Relaxed surfaces of NiMo2O7 (P-1)

Miller indices refer to the conventional cell with roughly a = 4.6 Å, b = 20.1 Å, c = 4.8 Å, alpha = 88.3°, beta = 89.3°, gamma = 86.5°. A slab's termination, or an adsorbate's site, needn't be the most stable one. Unless it was free, the lattice is the bulk crystal's, which may come from another functional.

A (010) slab (16 Mo, 8 Ni and 56 O atoms), relaxed in r2SCAN+rVV10+U:
80
Lattice="4.8521 0 0 0.089 9.1861 0 0 0 32.9084" pbc="T T F"
O 2.88 1.092 7.273
O 4.463 3.52 7.341
O 2.924 5.685 7.273
O 4.508 8.113 7.341
Mo 3.642 0.041 8.331
Mo 3.687 4.634 8.331
O 0.387 1.12 8.75
O 2.102 3.485 8.732
O 0.432 5.713 8.75
O 2.147 8.078 8.732
Mo 1.227 2.341 9.764
Mo 1.272 6.934 9.764
O 2.776 1.234 10.15
O 2.82 5.827 10.15
O 4.577 3.308 10.192
O 4.622 7.901 10.192
O 0.318 1.199 11.415
O 2.083 3.205 11.424
O 0.362 5.792 11.415
O 2.128 7.798 11.424
Mo 3.628 2.129 11.833
Mo 3.672 6.722 11.833
Ni 1.198 4.46 12.719
Ni 1.243 9.053 12.719
O 2.843 0.983 12.942
O 4.362 3.355 12.924
O 2.887 5.576 12.942
O 4.407 7.948 12.924
O 0.407 0.975 14.306
O 1.942 3.346 14.311
O 0.451 5.568 14.306
O 1.987 7.939 14.311
Ni 3.626 4.448 14.534
Ni 3.671 9.041 14.534
Mo 1.179 2.155 15.402
Mo 1.223 6.748 15.402
O 2.703 1.144 15.845
O 4.504 3.175 15.846
O 2.747 5.737 15.845
O 4.549 7.768 15.846
O 0.281 1.149 17.063
O 2.083 3.18 17.064
O 0.326 5.742 17.063
O 2.127 7.773 17.064
Mo 3.607 2.169 17.507
Mo 3.651 6.762 17.507
Ni 1.204 4.468 18.374
Ni 1.248 9.061 18.374
O 2.843 0.978 18.598
O 4.379 3.349 18.602
O 2.888 5.571 18.598
O 4.423 7.942 18.602
O 0.423 0.969 19.984
O 1.943 3.341 19.966
O 0.468 5.562 19.984
O 1.987 7.934 19.966
Ni 3.632 4.457 20.189
Ni 3.676 9.05 20.189
Mo 1.158 2.195 21.075
Mo 1.202 6.788 21.075
O 2.702 1.119 21.484
O 4.468 3.125 21.494
O 2.747 5.712 21.484
O 4.512 7.718 21.494
O 0.208 1.016 22.717
O 0.253 5.609 22.717
O 2.01 3.09 22.759
O 2.054 7.683 22.759
Mo 3.558 1.983 23.145
Mo 3.603 6.576 23.145
O 2.683 0.838 24.176
O 4.398 3.204 24.158
O 2.728 5.431 24.176
O 4.443 7.797 24.158
Mo 1.144 4.283 24.578
Mo 1.188 8.876 24.578
O 0.322 0.804 25.568
O 1.906 3.232 25.636
O 0.367 5.397 25.568
O 1.95 7.825 25.636

A (010) slab (32 Mo, 16 Ni and 112 O atoms), relaxed in r2SCAN+rVV10+U with the first 88 atoms held:
160
Lattice="4.8521 0 0 0.089 9.1861 0 0 0 52.9287" pbc="T T F"
O 2.702 1.143 15.845
O 4.504 3.174 15.846
O 2.747 5.736 15.845
O 4.549 7.768 15.846
O 0.281 1.149 17.063
O 2.083 3.18 17.064
O 0.326 5.742 17.063
O 2.128 7.773 17.064
Mo 3.607 2.169 17.507
Mo 3.651 6.762 17.507
Ni 1.204 4.469 18.374
Ni 1.248 9.062 18.374
O 2.844 0.978 18.598
O 4.379 3.349 18.603
O 2.888 5.571 18.598
O 4.424 7.942 18.603
O 0.423 0.969 19.985
O 1.942 3.342 19.965
O 0.468 5.562 19.985
O 1.987 7.935 19.965
Ni 3.632 4.457 20.189
Ni 3.676 9.05 20.189
Mo 1.158 2.196 21.074
Mo 1.202 6.789 21.074
O 2.702 1.12 21.483
O 4.467 3.124 21.494
O 2.747 5.713 21.483
O 4.512 7.717 21.494
O 0.21 1.016 22.718
O 0.254 5.609 22.718
O 2.008 3.089 22.756
O 2.052 7.682 22.756
Mo 3.558 1.982 23.144
Mo 3.602 6.575 23.144
O 2.686 0.835 24.172
O 4.393 3.208 24.156
O 2.73 5.428 24.172
O 4.438 7.801 24.156
Mo 1.141 4.282 24.567
Mo 1.186 8.875 24.567
O 0.332 0.811 25.561
O 1.9 3.22 25.618
O 0.376 5.404 25.561
O 1.945 7.813 25.618
O 2.774 0.834 27.31
O 2.819 5.427 27.31
O 4.343 3.244 27.368
O 4.387 7.837 27.368
Mo 3.578 4.365 28.361
Mo 3.622 8.958 28.361
O 0.281 0.846 28.773
O 1.989 3.22 28.756
O 0.326 5.439 28.773
O 2.033 7.813 28.756
Mo 1.117 2.072 29.785
Mo 1.161 6.665 29.785
O 2.667 0.965 30.172
O 4.465 3.039 30.211
O 2.711 5.558 30.172
O 4.509 7.632 30.211
O 0.207 0.93 31.435
O 1.972 2.935 31.445
O 0.252 5.523 31.435
O 2.017 7.528 31.445
Mo 3.517 1.859 31.855
Mo 3.561 6.452 31.855
Ni 1.087 4.19 32.74
Ni 1.132 8.784 32.74
O 4.251 3.086 32.944
O 4.296 7.679 32.944
O 2.732 0.713 32.964
O 2.777 5.306 32.964
O 0.295 0.705 34.326
O 1.831 3.076 34.331
O 0.34 5.298 34.326
O 1.875 7.669 34.331
Ni 3.515 4.178 34.555
Ni 3.56 8.771 34.555
Mo 1.068 1.885 35.422
Mo 1.112 6.478 35.422
O 2.591 0.874 35.865
O 4.393 2.905 35.866
O 2.636 5.467 35.865
O 4.438 7.498 35.866
O 0.17 0.88 37.083
O 1.972 2.911 37.084
O 0.215 5.473 37.083
O 2.017 7.504 37.084
O 2.88 1.092 7.273
O 4.463 3.52 7.341
O 2.924 5.685 7.273
O 4.508 8.113 7.341
Mo 3.642 0.041 8.331
Mo 3.687 4.634 8.331
O 0.387 1.12 8.75
O 2.102 3.485 8.732
O 0.432 5.713 8.75
O 2.147 8.078 8.732
Mo 1.227 2.341 9.764
Mo 1.272 6.934 9.764
O 2.776 1.234 10.15
O 2.82 5.827 10.15
O 4.577 3.308 10.192
O 4.622 7.901 10.192
O 0.318 1.199 11.415
O 2.083 3.205 11.424
O 0.362 5.792 11.415
O 2.128 7.798 11.424
Mo 3.628 2.129 11.833
Mo 3.672 6.722 11.833
Ni 1.198 4.46 12.719
Ni 1.243 9.053 12.719
O 2.843 0.983 12.942
O 4.362 3.355 12.924
O 2.887 5.576 12.942
O 4.407 7.948 12.924
O 0.407 0.975 14.306
O 1.942 3.346 14.311
O 0.451 5.568 14.306
O 1.987 7.939 14.311
Ni 3.626 4.448 14.534
Ni 3.671 9.041 14.534
Mo 1.179 2.155 15.402
Mo 1.223 6.748 15.402
Mo 3.496 1.899 37.527
Mo 3.54 6.492 37.527
Ni 1.093 4.199 38.394
Ni 1.137 8.792 38.394
O 2.732 0.708 38.618
O 4.268 3.08 38.622
O 2.777 5.301 38.618
O 4.312 7.673 38.622
O 0.312 0.7 40.005
O 1.832 3.072 39.986
O 0.357 5.293 40.005
O 1.876 7.665 39.986
Ni 3.521 4.187 40.209
Ni 3.565 8.781 40.209
Mo 1.047 1.926 41.095
Mo 1.091 6.519 41.095
O 2.591 0.85 41.505
O 4.357 2.855 41.514
O 2.636 5.443 41.505
O 4.401 7.448 41.514
O 0.097 0.746 42.737
O 0.142 5.339 42.737
O 1.899 2.82 42.779
O 1.943 7.413 42.779
Mo 3.447 1.713 43.165
Mo 3.492 6.306 43.165
O 2.572 0.569 44.196
O 4.287 2.935 44.179
O 2.617 5.162 44.196
O 4.332 7.528 44.179
Mo 1.032 4.014 44.598
Mo 1.077 8.607 44.598
O 0.211 0.535 45.588
O 0.256 5.128 45.588
O 1.795 2.962 45.656
O 1.839 7.555 45.656
